Relaxed surfaces of HgPRb2 (R-3m)

Miller indices refer to the conventional cell with roughly a = 5.9 Å, c = 28.1 Å. A slab's termination, or an adsorbate's site, needn't be the most stable one. Unless it was free, the lattice is the bulk crystal's, which may come from another functional.

A (0001) slab (8 Hg, 8 P and 16 Rb atoms), relaxed in r2SCAN+rVV10:
32
Lattice="5.8763 0 0 0 10.1781 0 0 0 34.6446" pbc="T T F"
Hg 0 0.025 7.928
Rb 0 3.426 9.124
Rb 2.938 8.449 9.124
P 2.938 1.664 10.195
P 0 6.808 10.264
Rb 2.938 5.085 11.218
Rb 0 10.173 11.422
Hg 2.938 1.704 12.595
Hg 0 6.769 12.66
Rb 0 3.393 13.923
Rb 2.938 8.471 13.864
P 2.938 1.677 14.989
P 0 6.796 15.055
Rb 2.938 5.072 16.143
Rb 0 0.013 16.18
Hg 2.938 8.447 17.279
Hg 0 3.427 17.365
Rb 2.938 1.683 18.465
Rb 0 6.803 18.502
P 2.938 5.078 19.59
P 0 0.02 19.655
Rb 2.938 8.481 20.722
Rb 0 3.403 20.78
Hg 2.938 5.105 21.985
Hg 0 10.17 22.049
Rb 2.938 1.701 23.223
Rb 0 6.789 23.426
P 0 0.032 24.45
P 2.938 5.067 24.381
Rb 0 3.425 25.521
Rb 2.938 8.448 25.521
Hg 2.938 1.671 26.717

A (0001) slab (4 Hg, 4 P and 8 Rb atoms), relaxed in r2SCAN+rVV10 with the first 8 atoms held:
16
Lattice="5.8763 0 0 -2.9382 5.089 0 0 0 33.4869" pbc="T T F"
Hg 2.938 1.696 12.636
Rb 0 3.393 13.888
P 2.938 1.696 15.028
Rb 0 0 16.165
Hg 0 3.393 17.322
Rb 2.938 1.696 18.48
P 0 0 19.617
Rb 0 3.393 20.757
Hg 0 0 7.84
Rb 0 3.393 9.124
P 2.938 1.696 10.238
Rb 0 0 11.359
Hg 0 0 22.011
Rb 2.938 1.696 23.386
P 0 0 24.41
Rb 0 3.393 25.459

A (10-11) slab (12 Hg, 12 P and 24 Rb atoms), relaxed in r2SCAN+rVV10:
48
Lattice="9.9675 0 0 3.4644 11.2304 0 0 0 30.923" pbc="T T F"
Hg 8.155 6.708 8.323
Rb 4.486 7.856 8.273
Rb 2.102 2.412 8.471
Rb 7.04 3.67 9.388
Rb 8.959 9.839 9.42
P 3.955 4.89 10.088
P 5.681 10.587 10.076
Hg 11.667 5.633 10.312
Hg 9.894 0.028 10.374
P 9.409 6.307 10.804
P 7.683 0.728 11
Rb 4.434 1.694 11.643
Rb 6.245 7.316 11.581
Rb 11.739 8.666 12.232
Rb 10.028 3.078 12.275
Hg 6.804 4.014 12.936
Hg 8.534 9.708 13.012
Rb 3.521 5.074 13.574
Rb 5.203 10.679 13.56
Rb 8.973 6.458 14.401
Rb 7.262 0.839 14.472
P 3.979 1.816 15.102
P 5.725 7.475 15.093
Hg 1.732 2.54 15.462
Hg 3.464 8.156 15.462
P 9.452 3.265 15.821
P 11.171 8.836 15.83
Rb 6.17 4.242 16.451
Rb 7.923 9.853 16.522
Rb 9.911 0.006 17.349
Rb 11.693 5.632 17.363
Hg 8.363 6.603 17.911
Hg 6.628 1.067 17.987
Rb 3.404 2.003 18.648
Rb 5.157 7.645 18.691
Rb 8.998 3.387 19.28
Rb 10.652 8.995 19.342
P 5.748 4.353 19.923
P 7.487 10.005 20.119
Hg 3.538 5.052 20.549
Hg 5.229 10.679 20.611
P 9.477 0.191 20.835
P 11.215 5.724 20.847
Rb 6.392 1.411 21.535
Rb 7.937 6.472 21.503
Rb 1.362 2.669 22.452
Hg 8.742 9.604 22.6
Rb 12.41 8.456 22.65

A (11-26) slab (10 Hg, 10 P and 20 Rb atoms), relaxed in r2SCAN+rVV10 with the first 14 atoms held:
40
Lattice="10.1781 0 0 3.3927 11.0622 0 0 0 28.3981" pbc="T T F"
Rb 3.393 6.649 12.325
Rb 5.089 1.197 12.374
P 6.785 7.612 12.929
P 8.482 2.163 12.98
Rb 10.178 8.578 13.534
Rb 1.696 3.126 13.584
Hg 5.089 4.107 14.199
Hg 6.785 9.638 14.199
Rb 8.482 5.088 14.814
Rb 3.393 10.698 14.864
P 11.874 6.051 15.418
P 3.393 0.602 15.469
Rb 5.089 7.017 16.024
Rb 6.785 1.565 16.073
Hg 5.652 8.574 7.764
Rb 6.687 0.362 8.134
Rb 0.375 0.959 8.448
Rb 2.799 6.62 8.432
P 6.957 10.828 8.431
Hg 3.545 1.957 9.384
Rb 8.663 8.097 9.912
Hg 10.741 4.409 10.083
P 11.937 9.337 10.201
P 3.341 3.978 10.602
Rb 6.922 4.613 11.079
Rb 5.088 9.937 11.12
Hg 8.495 0.26 11.558
Hg 11.861 7.954 16.84
Rb 3.256 3.601 17.319
Rb 8.483 9.339 17.278
P 6.837 4.237 17.796
P 11.812 9.939 18.197
Hg 9.615 3.805 18.315
Rb 1.515 0.117 18.486
Hg 6.633 6.257 19.014
Rb 9.804 7.255 19.95
Rb 7.379 1.594 19.966
P 6.614 8.448 19.967
Rb 3.491 7.852 20.264
Hg 7.919 10.703 20.634

A (01-12) slab (12 Hg, 12 P and 24 Rb atoms), relaxed in r2SCAN+rVV10 with the first 18 atoms held:
48
Lattice="9.9675 0 0 0 11.7526 0 0 0 30.2555" pbc="T T F"
Rb 3.763 2.938 12.735
Rb 3.763 8.814 12.735
Rb 1.008 0 13.542
Rb 1.008 5.876 13.542
Rb 8.257 2.938 14.362
Rb 8.257 8.814 14.362
P 4.254 0 14.717
P 4.254 5.876 14.717
Hg 6.503 0 15.531
Hg 1.519 2.938 15.531
Hg 6.503 5.876 15.531
Hg 1.519 8.814 15.531
P 8.752 0 16.345
P 8.752 5.876 16.345
Rb 4.749 2.938 16.7
Rb 4.749 8.814 16.7
Rb 2.031 0 17.52
Rb 2.031 5.876 17.52
Rb 6.835 0.107 7.945
Rb 3.294 2.798 8.618
Rb 3.021 8.302 8.75
Rb 9.03 5.954 9.221
Rb 0.578 11.746 9.758
Hg 4.078 11.333 9.905
P 6.179 2.78 10.002
P 5.943 9.188 9.954
Hg 2.306 5.397 10.493
Hg 8.452 2.871 10.638
Hg 8.233 9.04 10.643
P 0.787 3.096 11.242
P 0.524 8.67 11.293
Rb 5.904 5.926 11.582
Rb 6.578 0.109 12.139
Rb 8.952 8.808 18.147
Rb 9.353 2.949 18.512
Rb 6.607 0.102 19.219
Rb 6.602 5.779 19.211
P 2.596 2.939 19.35
P 1.825 8.817 19.612
Hg 4.13 8.818 20.137
Hg 4.773 2.94 20.32
P 6.461 8.817 20.341
P 7.051 2.941 21.072
Rb 2.381 0.164 21.458
Rb 2.38 5.718 21.456
Hg 8.747 0.921 21.916
Hg 8.744 4.965 21.911
Rb 9.169 8.817 22.096

A (01-12) slab (12 Hg, 12 P and 24 Rb atoms), relaxed in r2SCAN+rVV10 with the first 20 atoms held:
48
Lattice="9.9675 0 0 0 11.7526 0 0 0 31.0624" pbc="T T F"
Rb 3.763 2.938 12.735
Rb 3.763 8.814 12.735
Rb 1.008 0 13.542
Rb 1.008 5.876 13.542
Rb 8.257 2.938 14.362
Rb 8.257 8.814 14.362
P 4.254 0 14.717
P 4.254 5.876 14.717
Hg 6.503 0 15.531
Hg 1.519 2.938 15.531
Hg 6.503 5.876 15.531
Hg 1.519 8.814 15.531
P 8.752 0 16.345
P 8.752 5.876 16.345
Rb 4.749 2.938 16.7
Rb 4.749 8.814 16.7
Rb 2.031 0 17.52
Rb 2.031 5.876 17.52
Rb 9.243 2.938 18.327
Rb 9.243 8.814 18.327
Rb 6.676 11.61 8.036
Rb 3.258 8.506 8.971
Hg 4.019 4.722 9.184
Hg 3.829 0.973 9.444
Rb 0.408 5.624 9.646
Rb 0.522 0.068 9.812
P 5.917 2.755 9.852
P 6.18 9.009 10.091
Hg 8.172 2.83 10.716
Hg 8.475 8.865 10.672
P 0.764 8.721 11.437
Rb 6.307 5.918 11.619
P 0.384 2.905 11.678
Rb 6.355 0.003 12.005
Rb 6.652 5.874 19.058
P 2.655 2.971 19.384
Rb 6.699 11.711 19.443
P 2.274 8.908 19.626
Hg 4.834 3.046 20.347
Hg 4.532 8.764 20.391
P 6.827 8.62 20.972
P 7.089 3.121 21.21
Rb 2.516 5.808 21.25
Rb 2.63 0.253 21.416
Hg 9.177 4.903 21.618
Hg 8.987 1.154 21.878
Rb 9.748 9.123 22.092
Rb 6.33 6.019 23.026
